Relaxed crystal structures

ZnC6O8N2·2H2O (C2/c), relaxed in r2SCAN+rVV10:
{"group": "C2/c", "cell": {"a": 16.36, "b": 6.374, "c": 9.704, "beta": 119.11}, "sites": [["Zn", "4e", 0, 0.0176, 0.25], ["C", "8f", 0.1544, 0.2342, 0.9745], ["C", "8f", 0.1839, 0.1421, 0.8592], ["C", "8f", 0.2243, 0.3265, 0.1143], ["O", "8f", 0.0459, 0.241, 0.4222], ["O", "8f", 0.0709, 0.2099, 0.9368], ["O", "8f", 0.1236, 0.0361, 0.7486], ["O", "8f", 0.1268, 0.4623, 0.2004], ["O", "8f", 0.2365, 0.1487, 0.626], ["N", "8f", 0.2032, 0.3851, 0.2356], ["H", "8f", -0.0012, 0.2729, 0.0417], ["H", "8f", 0.1052, 0.2146, 0.5164]]}

Zn(NH3)CO3 (Pna21), relaxed in r2SCAN+rVV10:
{"group": "Pna2_1", "cell": {"a": 9.197, "b": 7.544, "c": 5.256}, "sites": [["Zn", "4a", 0.1426, 0.1825, 0], ["C", "4a", 0.122, 0.8616, 0.2578], ["O", "4a", 0.0148, 0.1065, 0.7241], ["O", "4a", 0.1606, 0.7188, 0.3731], ["O", "4a", 0.218, 0.9687, 0.1745], ["N", "4a", 0.0607, 0.3455, 0.2605], ["H", "4a", 0.0446, 0.6304, 0.7112], ["H", "4a", 0.0612, 0.2818, 0.4321], ["H", "4a", 0.11, 0.4654, 0.2861]]}

La2ZnO4 (Pnma), relaxed in r2SCAN+rVV10:
{"group": "Pnma", "cell": {"a": 11.36, "b": 3.825, "c": 10.958}, "sites": [["La", "4c", 0.096, 0.25, 0.1901], ["La", "4c", 0.1122, 0.25, 0.5939], ["Zn", "4c", 0.1928, 0.25, 0.8832], ["O", "4c", 0.0191, 0.25, 0.392], ["O", "4c", 0.0356, 0.25, 0.8295], ["O", "4c", 0.256, 0.25, 0.0373], ["O", "4c", 0.2818, 0.25, 0.7385]]}

La2ZnO4 (Cmce), relaxed in r2SCAN+rVV10:
{"group": "Cmce", "cell": {"a": 5.477, "b": 12.571, "c": 5.64}, "sites": [["La", "8f", 0, 0.3624, 0.0137], ["Zn", "4a", 0, 0, 0], ["O", "8e", 0.25, 0.0158, 0.25], ["O", "8f", 0, 0.1817, 0.9362]]}

ZnMo8O10 (I41md), relaxed in r2SCAN+rVV10:
{"group": "I4_1md", "cell": {"a": 5.874, "c": 24.806}, "sites": [["Zn", "4a", 0, 0, 0], ["Mo", "8b", 0, 0.2169, 0.3706], ["Mo", "8b", 0, 0.2231, 0.6937], ["Mo", "8b", 0, 0.2264, 0.5424], ["Mo", "8b", 0, 0.2614, 0.8662], ["O", "8b", 0, 0.2249, 0.2886], ["O", "8b", 0, 0.2247, 0.4541], ["O", "8b", 0, 0.233, 0.7828], ["O", "8b", 0, 0.2362, 0.9477], ["O", "8b", 0, 0.2414, 0.1172]]}

Ca5ZnO6 (C2/m), relaxed in r2SCAN+rVV10:
{"group": "C2/m", "cell": {"a": 5.751, "b": 9.976, "c": 5.74, "beta": 109.37}, "sites": [["Ca", "2a", 0, 0, 0], ["Ca", "4g", 0, 0.3359, 0], ["Ca", "4h", 0, 0.1672, 0.5], ["Zn", "2d", 0, 0.5, 0.5], ["O", "4i", 0.2589, 0, 0.7417], ["O", "8j", 0.2443, 0.3381, 0.7464]]}

Ca5ZnO6 (C2/m), relaxed in r2SCAN+rVV10:
{"group": "C2/m", "cell": {"a": 10.439, "b": 4.727, "c": 6.627, "beta": 107.92}, "sites": [["Zn", "2a", 0, 0, 0], ["Ca", "2c", 0, 0, 0.5], ["Ca", "4i", 0.3343, 0, 0.1631], ["Ca", "4i", 0.3356, 0, 0.6735], ["O", "2b", 0, 0.5, 0], ["O", "2d", 0, 0.5, 0.5], ["O", "4i", 0.1565, 0, 0.843], ["O", "4i", 0.1647, 0, 0.3266]]}

Ca5ZnO6 (C2), relaxed in r2SCAN+rVV10:
{"group": "C2", "cell": {"a": 10.431, "b": 4.756, "c": 6.622, "beta": 107.92}, "sites": [["Zn", "2a", 0, 0.03, 0], ["Ca", "2b", 0, -0.0039, 0.5], ["Ca", "4c", 0.3339, -0.0026, 0.1633], ["Ca", "4c", 0.3353, -0.0025, 0.6729], ["O", "2a", 0, 0.4632, 0], ["O", "2b", 0, 0.4961, 0.5], ["O", "4c", 0.1573, -0.006, 0.8423], ["O", "4c", 0.1649, -0.0054, 0.3273]]}

ZnSn(BO3)2 (R-3), relaxed in r2SCAN+rVV10:
{"group": "R-3", "cell": {"a": 4.719, "c": 14.849}, "sites": [["Zn", "3a", 0, 0, 0], ["Sn", "3b", 0, 0, 0.5], ["B", "6c", 0, 0, 0.2485], ["O", "18f", 0.004, 0.2936, 0.2485]]}
